Relaxed structures from a DFT study of these cases:
- Nb (Im-3m)
- pseudomorphic Nb on Ir(100)

They can include metastable forms and reference structures, such as a clean host or a free molecule. Learned potentials proposed many of the starting structures, and made any amorphous part.

Whole layers (Ir9Nb), relaxed in r2SCAN+rVV10 with the first 2 atoms held:
10
Lattice="2.7111 0 0 0 2.7111 0 0 0 37.3" pbc="T T F"
Ir 0 0 2
Ir 1.355 1.355 3.917
Ir 0 0 5.83
Ir 1.355 1.355 7.759
Ir 0 0 9.667
Ir 1.355 1.355 11.586
Ir 0 0 13.511
Ir 1.355 1.355 15.404
Ir 0 0 17.339
Nb 1.355 1.355 19.372

Whole layers (Ir9Nb), relaxed in PBEsol with the first 2 atoms held:
10
Lattice="2.7085 0 0 0 2.7085 0 0 0 37.2649" pbc="T T F"
Ir 0 0 1.998
Ir 1.354 1.354 3.913
Ir 0 0 5.822
Ir 1.354 1.354 7.748
Ir 0 0 9.655
Ir 1.354 1.354 11.572
Ir 0 0 13.493
Ir 1.354 1.354 15.384
Ir 0 0 17.32
Nb 1.354 1.354 19.333

Whole layers (Ir9Nb), relaxed in rev-vdW-DF2 with the first 2 atoms held:
10
Lattice="2.7288 0 0 0 2.7288 0 0 0 37.5443" pbc="T T F"
Ir 0 0 2.013
Ir 1.364 1.364 3.943
Ir 0 0 5.866
Ir 1.364 1.364 7.807
Ir 0 0 9.729
Ir 1.364 1.364 11.661
Ir 0 0 13.597
Ir 1.364 1.364 15.501
Ir 0 0 17.456
Nb 1.364 1.364 19.478

Whole layers (Ir9Nb), relaxed in RPBE with the first 2 atoms held:
10
Lattice="2.7481 0 0 0 2.7481 0 0 0 37.8099" pbc="T T F"
Ir 0 0 2.027
Ir 1.374 1.374 3.97
Ir 0 0 5.906
Ir 1.374 1.374 7.861
Ir 0 0 9.796
Ir 1.374 1.374 11.741
Ir 0 0 13.691
Ir 1.374 1.374 15.607
Ir 0 0 17.576
Nb 1.375 1.375 19.612

Whole layers (Ir9Nb2), relaxed in r2SCAN+rVV10 with the first 2 atoms held:
11
Lattice="2.7111 0 0 0 2.7111 0 0 0 37.3" pbc="T T F"
Ir 0 0 2
Ir 1.355 1.355 3.917
Ir 2.71 2.71 5.83
Ir 1.354 1.354 7.759
Ir 2.709 2.709 9.669
Ir 1.353 1.353 11.585
Ir 2.708 2.708 13.515
Ir 1.352 1.352 15.411
Ir 2.707 2.707 17.333
Nb 1.351 1.351 19.422
Nb 2.706 2.706 21.745

Whole layers (Ir9Nb2), relaxed in PBEsol with the first 2 atoms held:
11
Lattice="2.7085 0 0 0 2.7085 0 0 0 37.2649" pbc="T T F"
Ir 0 0 1.998
Ir 1.354 1.354 3.913
Ir 0 0 5.823
Ir 1.355 1.355 7.75
Ir 0.001 0.001 9.658
Ir 1.355 1.355 11.573
Ir 0.001 0.001 13.501
Ir 1.355 1.355 15.394
Ir 0.001 0.001 17.318
Nb 1.354 1.354 19.387
Nb 2.707 2.707 21.686

Whole layers (Ir9Nb2), relaxed in rev-vdW-DF2 with the first 2 atoms held:
11
Lattice="2.7288 0 0 0 2.7288 0 0 0 37.5443" pbc="T T F"
Ir 0 0 2.013
Ir 1.364 1.364 3.943
Ir 0 0 5.866
Ir 1.365 1.365 7.807
Ir 0 0 9.73
Ir 1.365 1.365 11.658
Ir 0.001 0.001 13.601
Ir 1.365 1.365 15.506
Ir 0.001 0.001 17.45
Nb 1.365 1.365 19.525
Nb 0.001 0.001 21.837

Whole layers (Ir9Nb2), relaxed in RPBE with the first 2 atoms held:
11
Lattice="2.7481 0 0 0 2.7481 0 0 0 37.8099" pbc="T T F"
Ir 0 0 2.027
Ir 1.374 1.374 3.97
Ir 0 0 5.906
Ir 1.374 1.374 7.861
Ir 2.748 2.748 9.796
Ir 1.373 1.373 11.737
Ir 2.747 2.747 13.692
Ir 1.373 1.373 15.611
Ir 2.748 2.748 17.566
Nb 1.374 1.374 19.663
Nb 2.748 2.748 21.993

Whole layers (Ir9Nb3), relaxed in r2SCAN+rVV10 with the first 2 atoms held:
12
Lattice="2.7111 0 0 0 2.7111 0 0 0 37.3" pbc="T T F"
Ir 0 0 2
Ir 1.355 1.355 3.917
Ir 2.711 2.711 5.83
Ir 1.355 1.355 7.76
Ir 2.71 2.71 9.669
Ir 1.354 1.354 11.586
Ir 2.71 2.71 13.513
Ir 1.354 1.354 15.411
Ir 2.709 2.709 17.335
Nb 1.354 1.354 19.412
Nb 2.709 2.709 21.868
Nb 1.354 1.354 24.234

Whole layers (Ir9Nb3), relaxed in PBEsol with the first 2 atoms held:
12
Lattice="2.7085 0 0 0 2.7085 0 0 0 37.2649" pbc="T T F"
Ir 0 0 1.998
Ir 1.354 1.354 3.913
Ir 0 0 5.822
Ir 1.354 1.354 7.749
Ir 0 0 9.658
Ir 1.354 1.354 11.572
Ir 0 0 13.497
Ir 1.354 1.354 15.392
Ir 2.708 2.708 17.317
Nb 1.354 1.354 19.377
Nb 2.708 2.708 21.808
Nb 1.354 1.354 24.141

Whole layers (Ir9Nb3), relaxed in rev-vdW-DF2 with the first 2 atoms held:
12
Lattice="2.7288 0 0 0 2.7288 0 0 0 37.5443" pbc="T T F"
Ir 0 0 2.013
Ir 1.364 1.364 3.943
Ir 0 0 5.866
Ir 1.364 1.364 7.808
Ir 2.729 2.729 9.731
Ir 1.364 1.364 11.66
Ir 2.728 2.728 13.599
Ir 1.364 1.364 15.508
Ir 2.728 2.728 17.451
Nb 1.364 1.364 19.52
Nb 2.728 2.728 21.96
Nb 1.364 1.364 24.31

Whole layers (Ir9Nb3), relaxed in RPBE with the first 2 atoms held:
12
Lattice="2.7481 0 0 0 2.7481 0 0 0 37.8099" pbc="T T F"
Ir 0 0 2.027
Ir 1.374 1.374 3.97
Ir 0 0 5.907
Ir 1.374 1.374 7.863
Ir 0 0 9.799
Ir 1.374 1.374 11.741
Ir 0 0 13.695
Ir 1.374 1.374 15.617
Ir 0 0 17.572
Nb 1.374 1.374 19.662
Nb 0 0 22.134
Nb 1.374 1.374 24.506

Whole layers (Ir9Nb), relaxed in r2SCAN+rVV10 with the first 2 atoms held:
10
Lattice="2.7111 0 0 0 2.7111 0 0 0 37.3" pbc="T T F"
Ir 0 0 2
Ir 1.355 1.355 3.917
Ir 0 0 5.828
Ir 1.355 1.355 7.755
Ir 0 0 9.669
Ir 1.355 1.355 11.59
Ir 0 0 13.494
Ir 1.355 1.355 15.425
Nb 0 0 17.484
Ir 1.355 1.355 19.391

Whole layers (Ir9Nb), relaxed in PBEsol with the first 2 atoms held:
10
Lattice="2.7085 0 0 0 2.7085 0 0 0 37.2649" pbc="T T F"
Ir 0 0 1.998
Ir 1.354 1.354 3.913
Ir 0 0 5.82
Ir 1.354 1.354 7.746
Ir 0 0 9.659
Ir 1.354 1.354 11.576
Ir 0 0 13.479
Ir 1.354 1.354 15.407
Nb 0 0 17.458
Ir 1.354 1.354 19.355

Whole layers (Ir9Nb), relaxed in rev-vdW-DF2 with the first 2 atoms held:
10
Lattice="2.7288 0 0 0 2.7288 0 0 0 37.5443" pbc="T T F"
Ir 0 0 2.013
Ir 1.364 1.364 3.943
Ir 0 0 5.864
Ir 1.364 1.364 7.804
Ir 0 0 9.732
Ir 1.364 1.364 11.665
Ir 0 0 13.58
Ir 1.364 1.364 15.529
Nb 0 0 17.585
Ir 1.364 1.364 19.494

Whole layers (Ir9Nb), relaxed in RPBE with the first 2 atoms held:
10
Lattice="2.7481 0 0 0 2.7481 0 0 0 37.8099" pbc="T T F"
Ir 0 0 2.027
Ir 1.374 1.374 3.97
Ir 0 0 5.904
Ir 1.374 1.374 7.859
Ir 0 0 9.799
Ir 1.374 1.374 11.746
Ir 0 0 13.675
Ir 1.374 1.374 15.636
Nb 0 0 17.709
Ir 1.374 1.374 19.629
